Relaxed structures from a DFT study of these cases:
- the O-P pair (interstitial O and P on Cu's site) in Cu (Fm-3m); 108-site supercell
- interstitial O in Cu (Fm-3m); 108-site supercell
- P on Cu's site in Cu (Fm-3m); 108-site supercell

They can include metastable forms, forms that only their symmetry keeps from distorting, and reference structures, such as a clean host or a free molecule. Many lattices were held, and may come from another functional. Learned potentials proposed many of the starting structures, and made any amorphous part.

A supercell with interstitial O and P in place of Cu (107 Cu, 1 O and 1 P atoms), relaxed in r2SCAN:
109
Lattice="0 0 10.7158 10.7158 0 0 0 10.7158 0" pbc="T T T"
Cu 5.358 1.773 0.001
Cu 3.607 3.572 0.006
Cu 7.109 3.572 0.006
Cu 5.358 5.371 0.001
Cu 0 7.179 0.006
Cu 1.799 8.93 0.001
Cu 5.358 8.93 0.006
Cu 8.916 8.93 0.001
Cu 0 10.681 0.006
O 0 3.572 0.992
Cu 3.583 1.769 1.787
Cu 7.133 1.769 1.787
Cu 5.358 3.572 1.797
Cu 3.583 5.375 1.787
Cu 7.133 5.375 1.787
Cu 1.803 7.155 1.787
Cu 5.358 7.151 1.792
Cu 8.913 7.155 1.787
Cu 0 8.93 1.797
Cu 3.579 8.93 1.792
Cu 7.137 8.93 1.792
Cu 1.803 10.705 1.787
Cu 5.358 10.709 1.792
Cu 8.913 10.705 1.787
Cu 0 1.675 1.866
Cu 1.897 3.572 1.866
Cu 8.819 3.572 1.866
Cu 0 5.469 1.866
Cu 1.799 1.773 3.6
Cu 5.358 1.775 3.573
Cu 8.917 1.773 3.6
Cu 3.597 3.572 3.596
Cu 7.119 3.572 3.596
Cu 1.799 5.371 3.6
Cu 5.358 5.369 3.573
Cu 8.917 5.371 3.6
Cu 0 7.169 3.596
Cu 3.579 7.151 3.573
Cu 7.137 7.151 3.573
Cu 1.797 8.93 3.573
Cu 5.358 8.93 3.57
Cu 8.919 8.93 3.573
Cu 0 10.691 3.596
Cu 3.579 10.709 3.573
Cu 7.137 10.709 3.573
Cu 0 3.572 3.695
Cu 5.358 7.154 5.35
Cu 3.582 8.93 5.35
Cu 7.133 8.93 5.35
Cu 5.358 10.705 5.35
Cu 0 1.757 5.374
Cu 3.587 1.771 5.36
Cu 7.128 1.771 5.36
Cu 1.815 3.572 5.374
Cu 5.358 3.572 5.357
Cu 8.901 3.572 5.374
Cu 0 5.387 5.374
Cu 3.587 5.373 5.36
Cu 7.128 5.373 5.36
Cu 1.801 7.159 5.36
Cu 8.915 7.159 5.36
Cu 0 8.93 5.357
Cu 1.801 10.7 5.36
Cu 8.915 10.7 5.36
Cu 1.801 1.77 7.126
Cu 5.358 1.773 7.132
Cu 8.914 1.77 7.126
Cu 0 3.572 7.102
Cu 3.597 3.572 7.126
Cu 7.119 3.572 7.126
Cu 1.801 5.373 7.126
Cu 5.358 5.371 7.132
Cu 8.914 5.373 7.126
Cu 0 7.169 7.126
Cu 3.585 7.157 7.135
Cu 7.131 7.157 7.135
Cu 1.799 8.93 7.132
Cu 5.358 8.93 7.129
Cu 8.916 8.93 7.132
Cu 0 10.691 7.126
Cu 3.585 10.702 7.135
Cu 7.131 10.702 7.135
Cu 0 1.686 8.889
Cu 3.6 1.763 8.911
Cu 7.116 1.763 8.911
Cu 1.886 3.572 8.889
Cu 5.358 3.572 8.916
Cu 8.83 3.572 8.889
Cu 3.6 5.38 8.911
Cu 7.116 5.38 8.911
Cu 0 5.457 8.889
Cu 1.808 7.172 8.911
Cu 5.358 7.158 8.924
Cu 8.907 7.172 8.911
Cu 0 8.93 8.916
Cu 3.586 8.93 8.924
Cu 7.129 8.93 8.924
Cu 1.808 10.688 8.911
Cu 5.358 10.701 8.924
Cu 8.907 10.688 8.911
P 0 3.572 10.066
Cu 1.828 1.744 10.686
Cu 8.888 1.744 10.686
Cu 1.828 5.4 10.686
Cu 8.888 5.4 10.686
Cu 3.589 7.161 10.711
Cu 7.127 7.161 10.711
Cu 3.589 10.699 10.711
Cu 7.127 10.699 10.711

A supercell with interstitial O and P in place of Cu (107 Cu, 1 O and 1 P atoms), relaxed in r2SCAN:
109
Lattice="0 0 10.7158 10.7158 0 0 0 10.7158 0" pbc="T T T"
Cu 10.712 1.614 1.789
Cu 3.614 1.751 1.789
Cu 7.116 1.757 1.788
Cu 1.981 3.538 1.82
O 0.026 3.598 1.76
Cu 5.358 3.571 1.787
Cu 8.758 3.569 1.789
Cu 3.595 5.381 1.789
Cu 7.119 5.385 1.8
Cu 10.682 5.553 1.82
Cu 1.809 7.167 1.789
Cu 5.358 7.158 1.786
Cu 8.895 7.186 1.789
Cu 3.586 8.93 1.786
Cu 7.13 8.936 1.786
Cu 10.715 8.93 1.787
Cu 1.813 10.691 1.8
Cu 5.364 10.702 1.786
Cu 8.901 10.688 1.788
Cu 1.813 1.753 3.605
Cu 5.367 1.772 3.586
Cu 8.905 1.761 3.596
Cu 3.614 3.569 3.607
Cu 7.116 3.57 3.601
Cu 1.808 5.38 3.624
Cu 5.358 5.372 3.582
Cu 8.897 5.385 3.605
Cu 3.585 7.157 3.579
Cu 7.132 7.162 3.583
Cu 10.713 7.186 3.607
Cu 1.801 8.93 3.582
Cu 5.362 8.933 3.581
Cu 8.916 8.939 3.586
Cu 3.591 10.704 3.583
Cu 7.134 10.706 3.583
Cu 10.713 10.688 3.601
Cu 10.712 3.569 3.744
Cu 3.591 1.775 5.37
Cu 7.134 1.775 5.368
Cu 10.713 1.757 5.386
Cu 1.813 3.558 5.383
Cu 5.364 3.572 5.372
Cu 8.901 3.57 5.386
Cu 3.593 5.37 5.372
Cu 7.131 5.372 5.37
Cu 10.702 5.385 5.383
Cu 1.798 7.165 5.372
Cu 5.362 7.156 5.363
Cu 8.919 7.162 5.37
Cu 0 8.936 5.372
Cu 3.584 8.934 5.363
Cu 7.138 8.934 5.364
Cu 1.8 10.703 5.37
Cu 5.362 10.71 5.364
Cu 8.919 10.706 5.368
Cu 1.801 1.775 7.144
Cu 5.362 1.777 7.14
Cu 8.916 1.772 7.135
Cu 3.586 3.572 7.144
Cu 7.13 3.572 7.138
Cu 10.715 3.571 7.144
Cu 1.794 5.366 7.116
Cu 5.359 5.369 7.143
Cu 8.919 5.372 7.144
Cu 0 7.158 7.144
Cu 3.586 7.158 7.138
Cu 7.139 7.156 7.14
Cu 1.797 8.931 7.143
Cu 5.364 8.936 7.138
Cu 8.921 8.933 7.14
Cu 0 10.702 7.138
Cu 3.584 10.711 7.14
Cu 7.138 10.71 7.14
Cu 3.585 1.779 8.917
Cu 7.132 1.775 8.911
Cu 10.713 1.751 8.888
Cu 1.809 3.569 8.907
Cu 5.358 3.572 8.916
Cu 8.895 3.569 8.888
Cu 3.595 5.37 8.907
Cu 7.13 5.37 8.909
Cu 10.712 5.381 8.907
Cu 1.798 7.167 8.907
Cu 5.364 7.158 8.916
Cu 8.923 7.157 8.917
Cu 0 8.93 8.916
Cu 3.586 8.936 8.916
Cu 7.139 8.934 8.918
Cu 1.798 10.701 8.909
Cu 5.362 10.711 8.918
Cu 8.919 10.704 8.911
Cu 10.682 3.538 10.521
P 1.895 5.467 10.607
Cu 1.808 1.734 10.694
Cu 5.358 1.775 10.701
Cu 8.897 1.753 10.689
Cu 3.595 3.569 10.693
Cu 7.119 3.558 10.688
Cu 5.386 5.366 10.708
Cu 8.878 5.38 10.694
Cu 3.595 7.167 10.704
Cu 7.13 7.165 10.704
Cu 10.712 7.167 10.693
Cu 5.359 8.931 10.705
Cu 8.919 8.93 10.701
Cu 1.794 8.958 10.708
Cu 3.593 10.701 10.704
Cu 7.131 10.703 10.702
Cu 10.702 10.691 10.688

A supercell with interstitial O and P in place of Cu (107 Cu, 1 O and 1 P atoms), relaxed in r2SCAN:
109
Lattice="0 0 10.7158 10.7158 0 0 0 10.7158 0" pbc="T T T"
Cu 0 5.594 1.744
Cu 0 1.625 1.802
Cu 3.603 1.758 1.79
Cu 7.113 1.758 1.79
O 0 3.615 1.765
Cu 1.964 3.574 1.793
Cu 5.358 3.568 1.79
Cu 8.752 3.574 1.793
Cu 3.604 5.385 1.791
Cu 7.111 5.385 1.791
Cu 1.842 7.182 1.802
Cu 5.358 7.161 1.798
Cu 8.874 7.182 1.802
Cu 0 8.931 1.787
Cu 3.588 8.939 1.787
Cu 7.128 8.939 1.787
Cu 1.811 10.691 1.788
Cu 5.358 10.708 1.788
Cu 8.905 10.691 1.788
Cu 1.813 1.763 3.597
Cu 5.358 1.775 3.589
Cu 8.903 1.763 3.597
Cu 3.602 3.57 3.604
Cu 7.114 3.57 3.604
Cu 1.808 5.382 3.593
Cu 5.358 5.366 3.59
Cu 8.908 5.382 3.593
Cu 0 7.175 3.62
Cu 3.589 7.156 3.589
Cu 7.127 7.156 3.589
Cu 1.801 8.936 3.584
Cu 5.358 8.935 3.584
Cu 8.915 8.936 3.584
Cu 0 10.688 3.596
Cu 3.586 10.709 3.585
Cu 7.13 10.709 3.585
Cu 0 3.56 3.738
Cu 0 1.755 5.388
Cu 3.585 1.776 5.37
Cu 7.13 1.776 5.37
Cu 1.812 3.568 5.383
Cu 5.358 3.569 5.371
Cu 8.903 3.568 5.383
Cu 0 5.374 5.38
Cu 3.584 5.364 5.371
Cu 7.132 5.364 5.371
Cu 1.806 7.155 5.367
Cu 5.358 7.151 5.37
Cu 8.91 7.155 5.367
Cu 0 8.941 5.369
Cu 3.581 8.931 5.367
Cu 7.135 8.931 5.367
Cu 1.798 10.707 5.368
Cu 5.358 10.709 5.366
Cu 8.918 10.707 5.368
Cu 1.802 1.773 7.14
Cu 5.358 1.774 7.141
Cu 8.914 1.773 7.14
Cu 0 3.573 7.141
Cu 3.586 3.566 7.14
Cu 7.13 3.566 7.14
Cu 1.796 5.366 7.143
Cu 5.358 5.361 7.143
Cu 8.92 5.366 7.143
Cu 3.576 7.15 7.144
Cu 7.14 7.15 7.144
Cu 0 7.156 7.114
Cu 1.794 8.93 7.144
Cu 5.358 8.932 7.143
Cu 8.922 8.93 7.144
Cu 0 10.697 7.143
Cu 3.581 10.709 7.142
Cu 7.134 10.709 7.142
Cu 0 1.756 8.878
Cu 3.585 1.775 8.917
Cu 7.131 1.775 8.917
Cu 1.817 3.572 8.896
Cu 5.358 3.565 8.914
Cu 8.898 3.572 8.896
Cu 0 5.38 8.903
Cu 3.585 5.365 8.914
Cu 7.131 5.365 8.914
Cu 1.796 7.152 8.918
Cu 5.358 7.152 8.909
Cu 8.92 7.152 8.918
Cu 0 8.928 8.913
Cu 3.575 8.929 8.921
Cu 7.141 8.929 8.921
Cu 1.797 10.702 8.918
Cu 5.358 10.709 8.92
Cu 8.919 10.702 8.918
Cu 0 3.524 10.526
Cu 0 0.013 10.686
Cu 1.822 1.763 10.693
Cu 5.358 1.77 10.705
Cu 8.894 1.763 10.693
Cu 3.602 3.57 10.688
Cu 7.114 3.57 10.688
Cu 1.826 5.376 10.692
Cu 5.358 5.36 10.704
Cu 8.89 5.376 10.692
P 0 7.168 10.678
Cu 3.612 7.159 10.706
Cu 7.104 7.159 10.706
Cu 1.788 8.926 10.708
Cu 5.358 8.944 10.705
Cu 8.927 8.926 10.708
Cu 3.578 10.702 10.705
Cu 7.138 10.702 10.705
